Relaxed point defects in PrZn3P3 (P63/mmc)

Each is one defect in a periodic cell, named by the atoms that it adds and removes. Nearby atoms may have rearranged, and its site needn't be the most stable one. Unless it was free, the lattice is the bulk crystal's, which may come from another functional.

Zn in place of one P atom (P41Pr14Zn43, charge +2, atomic moments summing to 0.5 μB), loosely relaxed in r2SCAN:
98
Lattice="8.0626 6.9824 0 10.0782 -3.4912 0 4.0313 0 -20.1094" pbc="T T T"
Pr 14.074 -3.427 -20.089
Pr 8.005 0.057 -20.062
Pr 12.035 0.056 -20.087
Pr 10.047 3.542 -20.057
Pr 14.071 3.561 -20.081
Pr 18.086 3.592 -20.054
Pr 16.055 0.053 -20.048
P 10.017 -1.101 -18.281
P 14.039 -1.114 -18.29
P 8.002 2.387 -18.282
P 12.042 2.381 -18.292
P 16.069 2.387 -18.282
P 20.102 2.383 -18.298
P 14.046 5.876 -18.286
Zn 12.017 -2.274 -17.445
Zn 5.966 1.214 -17.439
Zn 10.013 1.224 -17.442
Zn 14.041 1.211 -17.446
Zn 18.073 1.219 -17.442
Zn 12.025 4.711 -17.444
Zn 16.048 4.716 -17.437
P 12.429 -2.283 -15.082
Zn 6.372 -1.122 -15.094
Zn 10.397 -1.118 -15.085
Zn 14.419 -1.12 -15.091
P 6.378 1.212 -15.073
P 10.418 1.217 -15.074
P 14.447 1.21 -15.078
P 18.481 1.209 -15.074
Zn 8.374 2.369 -15.095
Zn 12.414 2.373 -15.095
Zn 16.444 2.365 -15.101
P 12.438 4.705 -15.077
P 16.468 4.698 -15.071
Zn 10.4 5.857 -15.093
Zn 12.037 -2.376 -12.724
Zn 5.98 1.12 -12.717
Zn 10.009 1.119 -12.72
Zn 14.042 1.117 -12.724
Zn 8.001 4.602 -12.723
Zn 12.035 4.612 -12.722
Zn 16.059 4.605 -12.717
P 6 -1.223 -11.856
P 10.034 -1.215 -11.863
P 14.057 -1.221 -11.857
P 8.006 2.27 -11.86
P 12.048 2.271 -11.87
P 16.079 2.27 -11.866
P 10.032 5.768 -11.865
Pr 3.996 -0.081 -10.105
Pr 8.035 -0.076 -10.106
Pr 12.066 -0.043 -10.098
Pr 6 3.442 -10.099
Pr 10.049 3.431 -10.102
Pr 14.068 3.409 -10.086
Pr 18.087 3.422 -10.109
P 10.05 1.113 -8.281
P 8.02 4.607 -8.286
P 12.06 4.557 -8.27
P 16.085 4.567 -8.27
P 12.051 -2.397 -8.214
P 6.022 1.084 -8.23
P 14.079 1.051 -8.217
Zn 6.011 -1.337 -7.463
Zn 14.082 -1.268 -7.491
Zn 9.947 -1.176 -7.459
Zn 8.114 2.325 -7.461
Zn 10.042 5.656 -7.463
Zn 12.099 2.214 -7.415
Zn 16.061 2.224 -7.418
Zn 11.824 -2.486 -5.691
Zn 6.167 0.995 -5.719
Zn 12.05 4.592 -5.146
Zn 8.014 -2.403 -5.034
P 5.989 -1.203 -5.025
P 10.035 -1.199 -5.021
Zn 9.929 1.133 -5.027
P 11.969 2.244 -5.014
P 16.04 2.235 -5.015
Zn 3.978 2.342 -4.981
P 7.922 2.335 -5.027
Zn 8.018 4.659 -4.975
P 10.058 5.803 -5.02
Zn 14.005 1.356 -4.277
Zn 5.995 -1.078 -2.623
Zn 10.057 -1.122 -2.608
Zn 7.983 2.349 -2.611
Zn 16.169 2.433 -2.575
Zn 11.945 2.456 -2.577
Zn 10.045 5.914 -2.609
Zn 3.972 2.426 -2.495
P 8.019 -2.249 -1.789
P 5.965 1.246 -1.813
P 10.015 1.219 -1.78
P 1.991 1.256 -1.803
P 14.057 1.263 -1.788
P 8.038 4.704 -1.791
P 12.047 4.74 -1.785

Zn in place of one Pr atom (P42Pr13Zn43, charge -1), relaxed in r2SCAN:
98
Lattice="8.0626 6.9824 0 10.0782 -3.4912 0 4.0313 0 -20.1094" pbc="T T T"
Zn 4.824 0.47 -19.841
P 14.129 -1.251 -18.339
P 10.088 -1.144 -18.323
P 8.064 2.348 -18.326
P 12.101 2.323 -18.331
P 20.151 2.333 -18.295
P 16.104 2.364 -18.338
P 14.026 5.894 -18.34
Zn 12.102 -2.364 -17.505
Zn 10.078 1.191 -17.498
Zn 14.116 1.202 -17.518
Zn 18.146 1.212 -17.493
Zn 12.064 4.692 -17.503
Zn 16.119 4.699 -17.516
Zn 6.099 1.213 -17.397
Zn 10.294 5.872 -15.286
Zn 10.294 -1.109 -15.16
Zn 12.326 2.382 -15.155
Zn 16.344 2.379 -15.163
P 12.321 -2.267 -15.083
Zn 6.255 -1.098 -15.102
Zn 14.326 -1.127 -15.147
P 10.323 1.227 -15.091
P 14.349 1.211 -15.112
P 18.375 1.23 -15.072
Zn 8.299 2.391 -15.116
P 12.327 4.718 -15.081
P 16.349 4.72 -15.113
P 6.297 1.237 -15.031
Zn 12.054 -2.337 -12.707
Zn 6.013 1.176 -12.658
Zn 10.051 1.161 -12.7
Zn 14.081 1.171 -12.71
Zn 8.033 4.659 -12.693
Zn 12.046 4.672 -12.706
Zn 16.088 4.665 -12.711
P 10.049 -1.165 -11.86
P 14.079 -1.16 -11.85
P 12.073 2.329 -11.861
P 16.099 2.332 -11.862
P 6.022 -1.162 -11.849
P 8.044 2.328 -11.846
P 10.052 5.82 -11.843
Pr 4.013 0 -10.054
Pr 12.067 0.001 -10.057
Pr 16.111 0.001 -10.055
Pr 10.06 3.487 -10.056
Pr 14.091 3.493 -10.057
Pr 18.119 3.493 -10.056
Pr 8.047 0.003 -10.047
P 12.083 -2.327 -8.256
P 6.028 1.171 -8.256
P 10.069 1.165 -8.26
P 14.095 1.162 -8.255
P 8.048 4.654 -8.272
P 12.083 4.657 -8.267
P 16.11 4.654 -8.269
Zn 6.049 -1.159 -7.418
Zn 10.067 -1.17 -7.421
Zn 14.101 -1.16 -7.39
Zn 8.063 2.327 -7.411
Zn 12.094 2.336 -7.414
Zn 16.125 2.33 -7.404
Zn 10.066 5.806 -7.421
Zn 11.824 -2.461 -5.016
P 5.772 -1.294 -5.046
P 9.801 -1.304 -5.049
Zn 5.79 1.04 -4.958
Zn 9.819 1.032 -4.952
Zn 13.856 1.049 -4.962
P 3.75 2.191 -4.984
P 7.793 2.184 -5.042
P 11.818 2.196 -5.03
P 15.858 2.19 -5.038
Zn 11.835 4.543 -4.962
P 9.804 5.678 -5.048
Zn 7.806 4.523 -4.883
Zn 15.859 4.531 -4.881
Zn 6.09 -1.173 -2.641
Zn 10.059 -1.178 -2.644
Zn 4.046 2.336 -2.592
Zn 12.113 2.346 -2.634
Zn 8.064 2.386 -2.637
Zn 16.181 2.363 -2.619
Zn 10.059 5.802 -2.639
P 8.078 -2.322 -1.832
P 1.931 1.125 -1.764
P 6.059 1.176 -1.788
P 10.088 1.179 -1.819
P 14.119 1.179 -1.799
P 8.063 4.682 -1.825
P 12.104 4.671 -1.813
Pr 8.106 -0.045 -0.058
Pr 10.048 3.56 -0.055
Pr 4.049 0.01 -0.024
Pr 12.092 0.046 -0.012
Pr 14.191 3.507 -0.009
Pr 6.097 3.561 0
